Relaxed crystal structures

FePd6Sn (Fm-3m), relaxed in r2SCAN:
{"group": "Fm-3m", "cell": {"a": 7.871}, "sites": [["Fe", "4a", 0, 0, 0], ["Sn", "4b", 0.5, 0.5, 0.5], ["Pd", "24d", 0, 0.25, 0.25]]}

CrPdGe (P-62m), relaxed in r2SCAN:
{"group": "P-62m", "cell": {"a": 6.549, "c": 3.755}, "sites": [["Cr", "3g", 0.5878, 0, 0.5], ["Pd", "3f", 0.2551, 0, 0], ["Ge", "2c", "1/3", "2/3", 0], ["Ge", "1b", 0, 0, 0.5]]}
